Relaxed surfaces of Mo3Zn2N (P4132)

Miller indices refer to the conventional cell with roughly a = 6.8 Å. A slab's termination, or an adsorbate's site, needn't be the most stable one. Unless it was free, the lattice is the bulk crystal's, which may come from another functional.

A (110) slab (24 Mo, 8 N and 16 Zn atoms), relaxed in r2SCAN:
48
Lattice="6.7713 0 0 0 9.576 0 0 0 23.3791" pbc="T T F"
Zn 3.883 2.338 7.441
Zn 4.581 4.844 7.441
Mo 5.23 7.488 7.583
Mo 3.234 9.27 7.583
Zn 5.718 0.602 7.916
Zn 2.746 6.58 7.916
N 0.846 3.591 8.006
Mo 1.375 1.721 8.512
Mo 0.318 5.461 8.512
Mo 0.846 8.379 8.863
Mo 5.985 3.121 9.262
Mo 2.48 4.061 9.262
N 2.485 0.002 9.394
N 5.979 7.18 9.394
Mo 4.232 8.379 9.804
Mo 3.608 1.604 10.072
Mo 4.856 5.578 10.072
N 4.232 3.591 10.392
Zn 6.262 0.679 10.477
Zn 2.202 6.503 10.477
Zn 1.206 2.365 11.148
Zn 0.486 4.817 11.148
Mo 6.455 7.663 11.384
Mo 2.009 9.095 11.384
Mo 5.394 2.875 11.995
Mo 3.07 4.307 11.995
Zn 4.592 0.029 12.231
Zn 3.872 7.153 12.231
Zn 2.877 1.715 12.902
Zn 5.587 5.467 12.902
N 0.846 8.379 12.987
Mo 0.222 0.79 13.307
Mo 1.471 6.392 13.307
Mo 0.846 3.591 13.575
N 5.871 2.392 13.985
N 2.593 4.79 13.985
Mo 5.865 7.909 14.117
Mo 2.599 8.849 14.117
Mo 4.232 3.591 14.517
Mo 4.761 0.673 14.867
Mo 3.703 6.509 14.867
N 4.232 8.379 15.373
Zn 2.332 1.792 15.463
Zn 6.132 5.39 15.463
Mo 6.62 2.7 15.796
Mo 1.845 4.482 15.796
Zn 0.498 0.056 15.938
Zn 1.195 7.126 15.938

A (110) slab with C added as an adsorbate (1 C, 24 Mo, 8 N and 16 Zn atoms), relaxed in r2SCAN with the first 24 atoms held:
49
Lattice="6.7713 0 0 0 9.576 0 0 0 23.3791" pbc="T T F"
Zn 3.883 2.338 6.191
Zn 4.581 4.844 6.191
Mo 5.23 7.488 6.333
Mo 3.234 9.27 6.333
Zn 5.718 0.602 6.666
Zn 2.746 6.58 6.666
N 0.846 3.591 6.756
Mo 1.375 1.721 7.262
Mo 0.318 5.461 7.262
Mo 0.846 8.379 7.613
Mo 5.985 3.121 8.012
Mo 2.48 4.061 8.012
N 2.485 0.002 8.144
N 5.979 7.18 8.144
Mo 4.232 8.379 8.554
Mo 3.608 1.604 8.822
Mo 4.856 5.578 8.822
N 4.232 3.591 9.142
Zn 6.262 0.679 9.227
Zn 2.202 6.503 9.227
Zn 1.206 2.365 9.898
Zn 0.486 4.817 9.898
Mo 6.455 7.663 10.134
Mo 2.009 9.095 10.134
Mo 5.403 2.873 10.747
Mo 3.067 4.314 10.736
Zn 4.582 0.018 10.971
Zn 3.879 7.147 10.979
Zn 2.871 1.722 11.633
Zn 5.599 5.454 11.668
N 0.848 8.36 11.735
Mo 0.201 0.77 12.002
Mo 1.488 6.376 12.067
Mo 0.859 3.57 12.422
N 5.872 2.366 12.709
N 2.645 4.783 12.696
Mo 5.891 7.894 12.889
Mo 2.585 8.864 12.865
Mo 4.235 3.556 13.271
Mo 4.739 0.683 13.585
Mo 3.701 6.53 13.613
Zn 2.27 1.8 14.143
N 4.227 8.398 14.111
Zn 6.112 5.429 14.251
Mo 1.904 4.615 14.62
Zn 0.442 0.069 14.668
Mo 6.513 2.732 14.664
Zn 1.226 7.219 14.676
C 0.416 4.136 15.743

A (110) slab with C added as an adsorbate (1 C, 24 Mo, 8 N and 16 Zn atoms), relaxed in r2SCAN with the first 24 atoms held:
49
Lattice="6.7713 0 0 0 9.576 0 0 0 23.3791" pbc="T T F"
Zn 3.883 2.338 6.191
Zn 4.581 4.844 6.191
Mo 5.23 7.488 6.333
Mo 3.234 9.27 6.333
Zn 5.718 0.602 6.666
Zn 2.746 6.58 6.666
N 0.846 3.591 6.756
Mo 1.375 1.721 7.262
Mo 0.318 5.461 7.262
Mo 0.846 8.379 7.613
Mo 5.985 3.121 8.012
Mo 2.48 4.061 8.012
N 2.485 0.002 8.144
N 5.979 7.18 8.144
Mo 4.232 8.379 8.554
Mo 3.608 1.604 8.822
Mo 4.856 5.578 8.822
N 4.232 3.591 9.142
Zn 6.262 0.679 9.227
Zn 2.202 6.503 9.227
Zn 1.206 2.365 9.898
Zn 0.486 4.817 9.898
Mo 6.455 7.663 10.134
Mo 2.009 9.095 10.134
Mo 5.404 2.875 10.74
Mo 3.056 4.31 10.713
Zn 4.582 0.033 10.993
Zn 3.866 7.148 10.988
Zn 5.573 5.458 11.633
Zn 2.864 1.716 11.689
N 0.845 8.374 11.734
Mo 0.22 0.793 12.015
Mo 1.44 6.371 12.071
Mo 0.898 3.591 12.345
N 5.932 2.414 12.693
N 2.622 4.817 12.72
Mo 5.878 7.891 12.855
Mo 2.596 8.814 12.869
Mo 4.192 3.608 13.303
Mo 3.7 6.488 13.632
Mo 4.722 0.659 13.714
Zn 6.17 5.389 14.127
N 4.245 8.354 14.127
Zn 2.306 1.767 14.383
Zn 0.489 0.038 14.642
Mo 6.457 2.619 14.593
Mo 1.843 4.489 14.556
Zn 1.216 7.128 14.697
C 4.383 2.311 14.857

A (110) slab with C added as an adsorbate (1 C, 24 Mo, 8 N and 16 Zn atoms), relaxed in r2SCAN with the first 24 atoms held:
49
Lattice="6.7713 0 0 0 9.576 0 0 0 23.3791" pbc="T T F"
Zn 3.883 2.338 6.191
Zn 4.581 4.844 6.191
Mo 5.23 7.488 6.333
Mo 3.234 9.27 6.333
Zn 5.718 0.602 6.666
Zn 2.746 6.58 6.666
N 0.846 3.591 6.756
Mo 1.375 1.721 7.262
Mo 0.318 5.461 7.262
Mo 0.846 8.379 7.613
Mo 5.985 3.121 8.012
Mo 2.48 4.061 8.012
N 2.485 0.002 8.144
N 5.979 7.18 8.144
Mo 4.232 8.379 8.554
Mo 3.608 1.604 8.822
Mo 4.856 5.578 8.822
N 4.232 3.591 9.142
Zn 6.262 0.679 9.227
Zn 2.202 6.503 9.227
Zn 1.206 2.365 9.898
Zn 0.486 4.817 9.898
Mo 6.455 7.663 10.134
Mo 2.009 9.095 10.134
Mo 5.404 2.877 10.737
Mo 3.06 4.305 10.737
Zn 4.59 0.026 10.978
Zn 3.875 7.156 10.978
Zn 2.877 1.722 11.638
Zn 5.587 5.46 11.638
N 0.846 8.379 11.736
Mo 0.211 0.799 12.056
Mo 1.481 6.383 12.056
Mo 0.846 3.591 12.416
N 5.839 2.39 12.685
N 2.625 4.792 12.685
Mo 5.881 7.899 12.871
Mo 2.583 8.859 12.871
Mo 4.232 3.591 13.29
Mo 4.743 0.673 13.61
Mo 3.721 6.509 13.61
Zn 2.289 1.779 14.146
Zn 6.175 5.403 14.146
N 4.232 8.379 14.116
Zn 0.447 0.013 14.681
Mo 6.53 2.63 14.657
Mo 1.934 4.552 14.657
Zn 1.245 7.169 14.681
C 0.846 3.591 15.884

A (110) slab with O added as an adsorbate (24 Mo, 8 N, 1 O and 16 Zn atoms), relaxed in r2SCAN with the first 24 atoms held:
49
Lattice="6.7713 0 0 0 9.576 0 0 0 23.3791" pbc="T T F"
Zn 3.883 2.338 6.191
Zn 4.581 4.844 6.191
Mo 5.23 7.488 6.333
Mo 3.234 9.27 6.333
Zn 5.718 0.602 6.666
Zn 2.746 6.58 6.666
N 0.846 3.591 6.756
Mo 1.375 1.721 7.262
Mo 0.318 5.461 7.262
Mo 0.846 8.379 7.613
Mo 5.985 3.121 8.012
Mo 2.48 4.061 8.012
N 2.485 0.002 8.144
N 5.979 7.18 8.144
Mo 4.232 8.379 8.554
Mo 3.608 1.604 8.822
Mo 4.856 5.578 8.822
N 4.232 3.591 9.142
Zn 6.262 0.679 9.227
Zn 2.202 6.503 9.227
Zn 1.206 2.365 9.898
Zn 0.486 4.817 9.898
Mo 6.455 7.663 10.134
Mo 2.009 9.095 10.134
Mo 5.411 2.887 10.742
Mo 3.053 4.294 10.741
Zn 4.592 0.027 10.986
Zn 3.872 7.153 10.986
Zn 2.895 1.712 11.599
Zn 5.569 5.468 11.599
N 0.847 8.378 11.778
Mo 0.214 0.785 12.038
Mo 1.479 6.395 12.038
Mo 0.846 3.59 12.375
N 5.85 2.387 12.721
N 2.616 4.791 12.72
Mo 5.815 7.93 12.844
Mo 2.651 8.825 12.843
Mo 4.233 3.589 13.271
Mo 4.817 0.732 13.686
Mo 3.648 6.445 13.686
Zn 2.299 1.715 14.018
Zn 6.167 5.464 14.019
N 4.232 8.377 14.102
Mo 6.583 2.632 14.628
Mo 1.883 4.547 14.627
Zn 0.498 0.005 14.671
Zn 1.197 7.174 14.672
O 0.849 3.59 15.948

A (110) slab with O added as an adsorbate (24 Mo, 8 N, 1 O and 16 Zn atoms), relaxed in r2SCAN with the first 24 atoms held:
49
Lattice="6.7713 0 0 0 9.576 0 0 0 23.3791" pbc="T T F"
Zn 3.883 2.338 6.191
Zn 4.581 4.844 6.191
Mo 5.23 7.488 6.333
Mo 3.234 9.27 6.333
Zn 5.718 0.602 6.666
Zn 2.746 6.58 6.666
N 0.846 3.591 6.756
Mo 1.375 1.721 7.262
Mo 0.318 5.461 7.262
Mo 0.846 8.379 7.613
Mo 5.985 3.121 8.012
Mo 2.48 4.061 8.012
N 2.485 0.002 8.144
N 5.979 7.18 8.144
Mo 4.232 8.379 8.554
Mo 3.608 1.604 8.822
Mo 4.856 5.578 8.822
N 4.232 3.591 9.142
Zn 6.262 0.679 9.227
Zn 2.202 6.503 9.227
Zn 1.206 2.365 9.898
Zn 0.486 4.817 9.898
Mo 6.455 7.663 10.134
Mo 2.009 9.095 10.134
Mo 5.41 2.879 10.729
Mo 3.058 4.304 10.734
Zn 4.595 0.036 11.001
Zn 3.865 7.166 10.979
Zn 2.897 1.712 11.631
Zn 5.588 5.474 11.639
N 0.839 8.423 11.767
Mo 1.462 6.431 12.036
Mo 0.243 0.828 12.116
Mo 0.877 3.61 12.306
N 5.825 2.412 12.733
N 2.576 4.822 12.727
Mo 5.801 7.935 12.84
Mo 2.626 8.867 12.899
Mo 4.209 3.62 13.227
Mo 3.713 6.457 13.6
Mo 4.827 0.628 13.762
Zn 2.295 1.778 14.103
Zn 6.122 5.351 14.193
N 4.205 8.299 14.163
Mo 1.799 4.419 14.53
Mo 6.515 2.603 14.584
Zn 1.2 7.037 14.706
Zn 0.617 9.446 14.741
O 5.907 1.023 15.526

A (110) slab with O added as an adsorbate (24 Mo, 8 N, 1 O and 16 Zn atoms), relaxed in r2SCAN with the first 24 atoms held:
49
Lattice="6.7713 0 0 0 9.576 0 0 0 23.3791" pbc="T T F"
Zn 3.883 2.338 6.191
Zn 4.581 4.844 6.191
Mo 5.23 7.488 6.333
Mo 3.234 9.27 6.333
Zn 5.718 0.602 6.666
Zn 2.746 6.58 6.666
N 0.846 3.591 6.756
Mo 1.375 1.721 7.262
Mo 0.318 5.461 7.262
Mo 0.846 8.379 7.613
Mo 5.985 3.121 8.012
Mo 2.48 4.061 8.012
N 2.485 0.002 8.144
N 5.979 7.18 8.144
Mo 4.232 8.379 8.554
Mo 3.608 1.604 8.822
Mo 4.856 5.578 8.822
N 4.232 3.591 9.142
Zn 6.262 0.679 9.227
Zn 2.202 6.503 9.227
Zn 1.206 2.365 9.898
Zn 0.486 4.817 9.898
Mo 6.455 7.663 10.134
Mo 2.009 9.095 10.134
Mo 3.07 4.32 10.744
Mo 5.384 2.811 10.776
Zn 4.572 0.02 10.965
Zn 3.868 7.139 10.976
Zn 5.586 5.452 11.624
Zn 2.869 1.723 11.654
N 0.855 8.373 11.737
Mo 0.188 0.782 11.969
Mo 1.478 6.366 12.078
Mo 0.867 3.631 12.352
N 5.964 2.429 12.755
N 2.661 4.792 12.766
Mo 5.874 7.908 12.865
Mo 2.599 8.845 12.875
Mo 4.296 3.584 13.282
Mo 4.816 0.723 13.556
Mo 3.737 6.497 13.587
Zn 6.144 5.422 14.144
N 4.234 8.399 14.078
Zn 2.295 1.778 14.159
Mo 1.789 4.411 14.534
Zn 0.501 0.035 14.61
Zn 1.215 7.123 14.679
Mo 6.539 2.752 14.919
O 6.543 3.058 16.587
